Relaxed point defects in MgMo2O4 (Fd-3m)

Each is one defect in a periodic cell, named by the atoms that it adds and removes. Nearby atoms may have rearranged, and its site needn't be the most stable one. Unless it was free, the lattice is the bulk crystal's, which may come from another functional.

One O vacancy (Mg16Mo32O63), relaxed in r2SCAN+U:
111
Lattice="0 -8.7406 -8.7406 0 -8.7406 8.7406 -8.8684 8.7406 0" pbc="T T T"
O -2.291 -6.575 -6.611
O -6.723 -2.202 -6.607
O -0.074 -8.806 -6.537
Mo -2.22 -8.717 -6.525
O -4.511 -4.436 -6.535
Mo -6.654 -4.346 -6.529
Mg -1.103 -5.46 -5.465
Mg -5.541 -1.075 -5.459
O -0.072 -10.865 -4.383
O -2.141 -8.801 -4.384
O -4.508 -6.495 -4.388
O -6.576 -4.434 -4.387
Mo -4.432 -4.344 -4.394
Mo -2.218 -2.213 -4.389
Mo -8.865 0.026 -4.395
O -2.288 -4.356 -4.305
O -4.362 -2.201 -4.306
O -6.724 0.042 -4.306
O -8.779 2.167 -4.329
Mg -3.321 -7.645 -3.271
Mg -7.757 -3.278 -3.271
O -6.705 2.163 -2.293
Mo -4.432 -10.945 -2.15
O -2.289 -10.943 -2.239
O -4.508 -8.795 -2.157
O -6.722 -6.573 -2.243
O -4.353 -4.353 -2.244
Mo -2.209 -4.351 -2.155
O -0.067 -4.437 -2.168
Mo -4.434 -2.21 -2.155
O -2.29 -2.209 -2.238
O -6.576 -2.125 -2.155
O -4.505 -0.061 -2.162
O -8.79 0.014 -2.248
Mo -6.648 0.033 -2.158
Mo -8.844 2.155 -2.182
O -0.066 -13.172 -2.149
Mo -2.209 -13.084 -2.149
Mo -6.652 -8.713 -2.146
Mo -8.863 -6.581 -2.143
O -2.128 -6.501 -2.15
Mg -1.105 -9.83 -1.087
Mg -5.539 -5.461 -1.095
Mg -1.107 -1.094 -1.084
Mg -5.546 3.269 -1.107
O -0.052 -15.235 0.009
O -2.128 -13.171 -0.007
O -4.508 -10.858 -0.009
O -6.581 -8.788 0.004
Mo -4.436 -8.708 -0.014
Mo -2.234 -6.588 -0.007
O -0.085 -6.505 -0.031
O -2.144 -4.438 -0.012
Mo -0.002 -4.355 -0.027
Mo -8.851 -4.342 -0.006
Mo -6.652 -2.222 -0.013
O -4.51 -2.126 -0.013
O -6.58 -0.071 -0.011
Mo -4.438 0.024 -0.022
Mo -6.651 6.533 -0.016
O -2.295 -8.727 0.07
O -4.38 -6.566 0.082
O -6.708 -4.368 0.082
O -8.794 -2.203 0.07
O -2.294 0.019 0.066
O -4.352 2.167 0.058
O -6.725 4.388 0.057
O -8.794 6.528 0.067
Mg -3.326 -12.021 1.096
Mg -7.737 -7.631 1.145
Mg -3.315 -3.27 1.089
Mg -7.767 1.09 1.091
O -4.357 -8.699 2.132
O -2.333 -6.591 2.149
O -8.771 -4.354 2.139
O -6.739 -2.253 2.14
O -4.365 0.011 2.13
O -8.8 4.378 2.126
Mo -0.005 -10.957 2.221
O -2.148 -10.871 2.211
O -0.073 -8.804 2.213
Mo -2.219 -8.72 2.222
Mo -4.511 -6.549 2.228
Mo -6.612 -4.417 2.236
O -4.492 -4.42 2.207
O -2.14 -2.124 2.209
O -6.58 2.244 2.204
Mo -4.435 2.155 2.211
Mo -8.867 6.523 2.216
Mg -1.12 -5.475 3.283
Mg -5.554 -1.107 3.28
Mo -6.642 -6.559 4.218
Mo -6.653 2.157 4.348
O -0.075 -10.866 4.362
O -2.144 -8.803 4.363
Mo -0.001 -8.716 4.354
O -4.512 -6.488 4.354
O -6.57 -4.427 4.361
O -2.287 -4.352 4.442
Mo -4.429 -4.341 4.358
O -4.359 -2.201 4.44
Mo -2.215 -2.21 4.352
O -6.725 0.013 4.442
O -8.797 2.167 4.446
Mg -3.327 -7.644 5.468
Mg -7.757 -3.276 5.469
O -4.352 -4.346 6.502
O -8.793 0.018 6.504
O -2.138 -6.494 6.582
O -6.576 -2.121 6.584
Mo -2.206 -6.58 8.723
